Relaxed structures: YOI on In2Se3-oct

In the stack, the two sheets are strained by up to about 3% to share a cell.

The stack (I22In24O22Se36Y22), relaxed in r2SCAN+rVV10:
126
Lattice="12.2474 0 0 -3.8734 13.8046 0 0 0 30.4036" pbc="T T F"
Se 0.004 0.009 6.999
Se 4.088 0.01 6.999
Se 8.172 0.007 6.999
Se 2.097 3.459 6.998
Se 6.182 3.46 6.999
Se 10.265 3.457 6.998
Se 0.111 6.908 6.997
Se 4.19 6.91 6.997
Se 8.275 6.911 6.998
Se -1.879 10.364 6.999
Se 2.205 10.36 6.997
Se 6.285 10.362 6.998
In 2.049 1.137 8.237
In 6.136 1.137 8.237
In 10.215 1.135 8.238
In 0.06 4.587 8.237
In 4.141 4.588 8.236
In 8.229 4.588 8.236
In -1.925 8.039 8.235
In 2.154 8.038 8.237
In 6.235 8.038 8.236
In 0.169 11.49 8.236
In 4.248 11.488 8.238
In 8.329 11.49 8.237
Se 2.061 1.154 10.749
Se 0.07 4.605 10.748
Se 4.154 4.603 10.746
Se 8.237 4.604 10.749
Se -1.918 8.056 10.747
Se 2.163 8.057 10.747
Se 6.247 8.056 10.743
Se 0.176 11.509 10.749
Se 8.341 11.509 10.747
Se 6.143 1.154 10.751
Se 10.225 1.155 10.752
Se 4.258 11.51 10.751
In 0.037 2.307 12.433
In 4.122 2.311 12.432
In 8.202 2.309 12.436
In 2.129 5.758 12.424
In 6.219 5.761 12.422
In 10.296 5.759 12.43
In 0.145 9.211 12.43
In 4.227 9.213 12.424
In 8.317 9.215 12.421
In -1.841 12.667 12.431
In 2.237 12.663 12.435
In 6.322 12.664 12.432
Se 2.078 3.443 13.74
Se 0.094 6.891 13.745
Se 4.176 6.891 13.722
Se 8.265 6.908 13.737
Se 2.198 10.339 13.749
Se 6.285 10.339 13.729
Se -1.878 10.355 13.742
Se 8.373 13.794 13.749
Se 4.084 -0.001 13.755
Se 10.246 3.442 13.754
Se 6.167 3.455 13.75
Se 4.288 13.794 13.758
I 10.707 0.803 17.41
I 7.023 2.045 17.415
I 3.342 3.307 17.421
I -0.357 4.566 17.405
I 8.189 5.8 17.427
I 4.505 7.078 17.447
I 0.808 8.337 17.412
I 9.345 9.571 17.419
I 5.656 10.847 17.436
I 1.972 12.1 17.411
I -1.722 13.344 17.407
Y 4.589 0.797 19.316
Y 0.894 2.052 19.316
Y 9.449 3.306 19.316
Y 5.759 4.561 19.32
Y 2.066 5.817 19.319
Y -1.627 7.072 19.318
Y 6.929 8.327 19.322
Y 3.236 9.584 19.32
Y -0.455 10.838 19.317
Y 8.098 12.093 19.319
Y 4.405 13.348 19.317
O 0.309 0.17 20.403
O 6.433 0.17 20.417
O 2.74 1.423 20.413
O 8.865 1.425 20.405
O 5.173 2.678 20.406
O 11.297 2.68 20.414
O 1.481 3.934 20.403
O 7.605 3.933 20.418
O 3.912 5.189 20.418
O 10.038 5.189 20.404
O 0.22 6.445 20.414
O 6.345 6.444 20.407
O 2.65 7.7 20.406
O 8.776 7.699 20.418
O -1.041 8.955 20.402
O 5.083 8.956 20.419
O 1.389 10.21 20.416
O 7.515 10.21 20.406
O -2.302 11.465 20.415
O 3.82 11.466 20.407
O 0.128 12.719 20.403
O 6.252 12.721 20.417
Y 10.71 0.798 21.495
Y 7.019 2.052 21.496
Y 3.327 3.306 21.495
Y -0.366 4.562 21.495
Y 8.19 5.816 21.496
Y 4.498 7.072 21.495
Y 0.805 8.328 21.495
Y 9.36 9.582 21.495
Y 5.667 10.838 21.495
Y 1.975 12.093 21.496
Y -1.717 13.347 21.495
I 4.587 0.798 23.405
I 0.895 2.052 23.405
I 9.451 3.308 23.405
I 5.758 4.562 23.405
I 2.066 5.817 23.405
I -1.626 7.073 23.405
I 6.929 8.327 23.405
I 3.235 9.582 23.405
I -0.456 10.838 23.405
I 8.099 12.092 23.405
I 4.406 13.347 23.406
